Relaxed point defects in ZnV2O6 (C2/c)

Each is one defect in a periodic cell, named by the atoms that it adds and removes. Nearby atoms may have rearranged, and its site needn't be the most stable one. Unless it was free, the lattice is the bulk crystal's, which may come from another functional.

One V vacancy (O48V15Zn8, net moment 1 μB), relaxed in r2SCAN+U:
71
Lattice="-9.9549 0 -0.0191 -2.0488 8.9369 5.4175 0 17.8739 0" pbc="T T T"
O -6.411 8.914 0.163
O -1.575 13.649 0.297
O -6.372 17.794 0.29
O -1.47 4.605 0.372
O -9.036 8.154 0.709
O -4.036 3.717 0.791
O -9.206 17.221 0.827
O -7.965 3.22 0.912
O -4.035 12.635 0.977
O -3.837 6.587 1.097
O -8.798 10.879 1.218
V -7.584 16.852 1.197
Zn -5.348 5.322 1.254
V -7.46 8.058 1.306
V -3.374 8.156 1.285
V -8.372 12.467 1.348
O -4.179 15.576 1.346
O -6.884 3.502 1.428
V -2.469 3.617 1.419
O -6.935 6.503 1.406
Zn -10.378 9.698 1.357
V -3.56 17.088 1.363
Zn -0.663 18.421 1.416
O -1.891 19.94 1.45
V -2.444 12.676 1.503
Zn -5.54 14.091 1.454
O -1.834 11.153 1.571
O -7.192 15.305 1.6
O -1.817 8.271 1.924
O -6.82 12.583 2.019
O -2.009 17.051 2.035
O -4.463 8.98 2.397
O -4.487 18.155 2.425
O -9.511 13.262 2.468
O -9.503 4.964 2.681
O -7.504 17.684 2.797
O -7.43 8.743 2.932
O -2.443 13.455 3.1
O -2.538 22.137 3.052
O -5.164 22.972 3.32
O -10.037 18.511 3.359
O -10.027 9.617 3.481
O -5.139 14.056 3.559
O -3.081 6.794 4.009
Zn -11.462 8.127 4.02
V -4.436 9.678 4.026
O -4.911 11.244 3.96
O -10.088 15.558 3.951
V -8.451 18.578 3.961
O -7.872 20.121 4.011
O -4.911 20.37 4.046
V -3.626 23.118 4.038
V -8.462 9.598 4.093
Zn -6.469 12.527 4.088
V -9.497 14.025 4.057
Zn -11.49 17.026 4.091
V -4.411 18.796 4.061
V -3.589 14.263 4.183
V -9.398 23.232 4.217
O -7.907 11.137 4.255
O -3.192 15.854 4.286
Zn -6.505 21.549 4.324
O -9.911 24.874 4.468
O -2.873 9.579 4.637
O -7.931 13.965 4.679
O -2.852 18.63 4.662
O -7.787 22.931 4.823
O -5.493 8.79 5.136
O -5.488 17.899 5.136
O -10.521 13.087 5.201
O -10.472 22.125 5.198
